Relaxed structures from a DFT study of CH3NC(CH2)N adsorbed on Al-terminated RuAl(100)

They can include metastable forms and reference structures, such as a clean host or a free molecule. Learned potentials proposed many of the starting structures, and made any amorphous part.

A slab (Al48C3H5N2Ru36), relaxed in rev-vdW-DF2 with the first 48 atoms held:
94
Lattice="10.7907 0 0 -4.1503 9.9606 0 0 0 25" pbc="T T F"
Al 0 0 6
Al 4.15 0.83 6
Al 8.3 1.66 6
Al 1.66 2.49 6
Al 5.81 3.32 6
Al -0.83 4.15 6
Al 3.32 4.98 6
Al 7.471 5.81 6
Al 0.83 6.64 6
Al 4.98 7.471 6
Al -1.66 8.3 6
Al 2.49 9.131 6
Ru 2.075 0.415 7.496
Ru 6.225 1.245 7.496
Ru -0.415 2.075 7.496
Ru 3.735 2.905 7.496
Ru 7.886 3.735 7.496
Ru 1.245 4.565 7.496
Ru 5.395 5.395 7.496
Ru -1.245 6.225 7.496
Ru 2.905 7.056 7.496
Ru 7.055 7.886 7.496
Ru 0.415 8.716 7.496
Ru 4.565 9.546 7.496
Al 0 0 8.993
Al 4.15 0.83 8.993
Al 8.3 1.66 8.993
Al 1.66 2.49 8.993
Al 5.81 3.32 8.993
Al -0.83 4.15 8.993
Al 3.32 4.98 8.993
Al 7.471 5.81 8.993
Al 0.83 6.64 8.993
Al 4.98 7.471 8.993
Al -1.66 8.3 8.993
Al 2.49 9.131 8.993
Ru 2.075 0.415 10.489
Ru 6.225 1.245 10.489
Ru -0.415 2.075 10.489
Ru 3.735 2.905 10.489
Ru 7.886 3.735 10.489
Ru 1.245 4.565 10.489
Ru 5.395 5.395 10.489
Ru -1.245 6.225 10.489
Ru 2.905 7.056 10.489
Ru 7.055 7.886 10.489
Ru 0.415 8.716 10.489
Ru 4.565 9.546 10.489
Al 10.773 0.004 11.958
Al 4.161 0.827 11.974
Al 8.311 1.664 11.976
Al 1.649 2.501 11.975
Al 5.821 3.326 11.986
Al -0.826 4.144 11.976
Al 3.319 4.993 11.988
Al 7.456 5.798 11.973
Al 0.829 6.648 11.978
Al 4.977 7.455 11.973
Al -1.649 8.285 11.957
Al 2.484 9.127 11.972
Ru 2.075 0.41 13.442
Ru 6.209 1.244 13.526
Ru 3.738 2.919 13.459
Ru 7.893 3.73 13.536
Ru 1.269 4.549 13.548
Ru -1.252 6.227 13.519
Ru 2.898 7.065 13.523
Ru 7.053 7.881 13.502
Ru 4.57 9.54 13.524
Ru -0.39 2.074 13.556
Ru 5.362 5.36 13.577
Ru 0.404 8.742 13.561
Al 8.301 1.651 14.78
Al -0.815 4.156 14.792
Al 7.453 5.806 14.778
Al 0.823 6.641 14.775
Al 4.981 7.455 14.786
Al -1.678 8.326 14.78
Al 2.491 9.142 14.796
Al -4.118 9.955 14.78
Al 4.112 0.868 14.89
Al 1.703 2.45 14.883
Al 5.871 3.276 14.922
Al 3.274 5.06 14.985
N 3.32 2.296 15.924
C 3.937 3.27 16.679
N 5.296 3.232 16.759
C 3.191 4.441 17.052
H 2.132 4.291 17.282
H 5.929 5.156 17.494
C 5.96 4.076 17.746
H 3.68 5.151 17.724
H 7.019 3.782 17.801
H 5.514 3.946 18.745

A slab (Al48C3H5N2Ru36), relaxed in rev-vdW-DF2 with the first 48 atoms held:
94
Lattice="10.7907 0 0 -4.1503 9.9606 0 0 0 25" pbc="T T F"
Al 0 0 6
Al 4.15 0.83 6
Al 8.3 1.66 6
Al 1.66 2.49 6
Al 5.81 3.32 6
Al -0.83 4.15 6
Al 3.32 4.98 6
Al 7.471 5.81 6
Al 0.83 6.64 6
Al 4.98 7.471 6
Al -1.66 8.3 6
Al 2.49 9.131 6
Ru 2.075 0.415 7.496
Ru 6.225 1.245 7.496
Ru -0.415 2.075 7.496
Ru 3.735 2.905 7.496
Ru 7.886 3.735 7.496
Ru 1.245 4.565 7.496
Ru 5.395 5.395 7.496
Ru -1.245 6.225 7.496
Ru 2.905 7.056 7.496
Ru 7.055 7.886 7.496
Ru 0.415 8.716 7.496
Ru 4.565 9.546 7.496
Al 0 0 8.993
Al 4.15 0.83 8.993
Al 8.3 1.66 8.993
Al 1.66 2.49 8.993
Al 5.81 3.32 8.993
Al -0.83 4.15 8.993
Al 3.32 4.98 8.993
Al 7.471 5.81 8.993
Al 0.83 6.64 8.993
Al 4.98 7.471 8.993
Al -1.66 8.3 8.993
Al 2.49 9.131 8.993
Ru 2.075 0.415 10.489
Ru 6.225 1.245 10.489
Ru -0.415 2.075 10.489
Ru 3.735 2.905 10.489
Ru 7.886 3.735 10.489
Ru 1.245 4.565 10.489
Ru 5.395 5.395 10.489
Ru -1.245 6.225 10.489
Ru 2.905 7.056 10.489
Ru 7.055 7.886 10.489
Ru 0.415 8.716 10.489
Ru 4.565 9.546 10.489
Al 0.002 0.004 11.987
Al 4.144 0.816 11.972
Al 8.315 1.639 11.96
Al 1.65 2.494 11.981
Al 5.787 3.324 11.959
Al -0.816 4.125 11.97
Al 3.327 4.985 11.982
Al 7.441 5.818 11.975
Al 0.872 6.649 11.978
Al 4.99 7.464 11.984
Al -1.673 8.343 11.979
Al 2.481 9.118 11.974
Ru 7.88 3.725 13.434
Ru -1.232 6.247 13.38
Ru 2.069 0.426 13.538
Ru 6.222 1.236 13.505
Ru 3.733 2.902 13.523
Ru 1.206 4.586 13.543
Ru 2.914 7.051 13.547
Ru 4.565 9.542 13.526
Ru -0.428 2.106 13.574
Ru 5.424 5.393 13.568
Ru 7.1 7.852 13.578
Ru 0.382 8.667 13.564
Al 4.15 0.812 14.78
Al 8.282 1.682 14.782
Al 1.655 2.515 14.804
Al 5.837 3.31 14.78
Al 3.316 4.972 14.782
Al 5 7.471 14.803
Al 2.472 9.124 14.784
Al 6.64 9.958 14.785
Al -0.911 4.215 14.905
Al 7.545 5.741 14.918
Al 0.889 6.647 14.977
Al -1.668 8.358 14.986
N -1.779 5.432 16.164
C -1.088 6.435 16.73
N 0.324 6.379 16.776
C -1.679 7.721 17.005
H 0.562 4.297 17.339
H -2.743 7.707 17.265
H 1.985 5.35 17.527
C 0.886 5.329 17.611
H -1.071 8.371 17.642
H 0.628 5.487 18.673

A slab (Al48C3H5N2Ru36), relaxed in rev-vdW-DF2 with the first 48 atoms held:
94
Lattice="10.7907 0 0 -4.1503 9.9606 0 0 0 25" pbc="T T F"
Al 0 0 6
Al 4.15 0.83 6
Al 8.3 1.66 6
Al 1.66 2.49 6
Al 5.81 3.32 6
Al -0.83 4.15 6
Al 3.32 4.98 6
Al 7.471 5.81 6
Al 0.83 6.64 6
Al 4.98 7.471 6
Al -1.66 8.3 6
Al 2.49 9.131 6
Ru 2.075 0.415 7.496
Ru 6.225 1.245 7.496
Ru -0.415 2.075 7.496
Ru 3.735 2.905 7.496
Ru 7.886 3.735 7.496
Ru 1.245 4.565 7.496
Ru 5.395 5.395 7.496
Ru -1.245 6.225 7.496
Ru 2.905 7.056 7.496
Ru 7.055 7.886 7.496
Ru 0.415 8.716 7.496
Ru 4.565 9.546 7.496
Al 0 0 8.993
Al 4.15 0.83 8.993
Al 8.3 1.66 8.993
Al 1.66 2.49 8.993
Al 5.81 3.32 8.993
Al -0.83 4.15 8.993
Al 3.32 4.98 8.993
Al 7.471 5.81 8.993
Al 0.83 6.64 8.993
Al 4.98 7.471 8.993
Al -1.66 8.3 8.993
Al 2.49 9.131 8.993
Ru 2.075 0.415 10.489
Ru 6.225 1.245 10.489
Ru -0.415 2.075 10.489
Ru 3.735 2.905 10.489
Ru 7.886 3.735 10.489
Ru 1.245 4.565 10.489
Ru 5.395 5.395 10.489
Ru -1.245 6.225 10.489
Ru 2.905 7.056 10.489
Ru 7.055 7.886 10.489
Ru 0.415 8.716 10.489
Ru 4.565 9.546 10.489
Al 0.02 0.003 11.981
Al 4.131 0.829 11.979
Al 8.335 1.67 11.959
Al 1.652 2.465 11.973
Al 5.804 3.339 11.979
Al -0.872 4.144 11.962
Al 3.341 4.997 11.973
Al 7.456 5.804 11.982
Al 0.82 6.682 11.962
Al 4.986 7.451 11.981
Al -1.66 8.316 11.982
Al 2.494 9.096 11.959
Ru 6.252 1.227 13.412
Ru 1.217 4.584 13.4
Ru -0.401 2.083 13.545
Ru 3.71 2.922 13.478
Ru -1.26 6.235 13.531
Ru 2.903 7.04 13.545
Ru 7.059 7.883 13.531
Ru 4.583 9.534 13.524
Ru 2.114 0.454 13.603
Ru 7.861 3.724 13.562
Ru 5.375 5.345 13.603
Ru 0.416 8.743 13.562
Al 0.022 0.004 14.799
Al 8.295 1.645 14.764
Al -0.816 4.162 14.771
Al 7.454 5.802 14.811
Al 0.825 6.623 14.771
Al 4.985 7.448 14.799
Al -1.659 8.319 14.811
Al 2.502 9.142 14.764
Al 4.253 0.9 14.895
Al 1.63 2.55 14.88
Al 5.786 3.199 14.894
Al 3.254 4.985 14.88
N 3.018 3.384 15.846
N 4.905 2.126 16.453
C 3.785 2.876 16.911
H 6.578 1.009 17.061
C 5.745 1.567 17.517
H 5.171 0.877 18.158
H 6.165 2.364 18.154
C 3.47 3.092 18.207
H 2.588 3.683 18.447
H 4.062 2.699 19.028
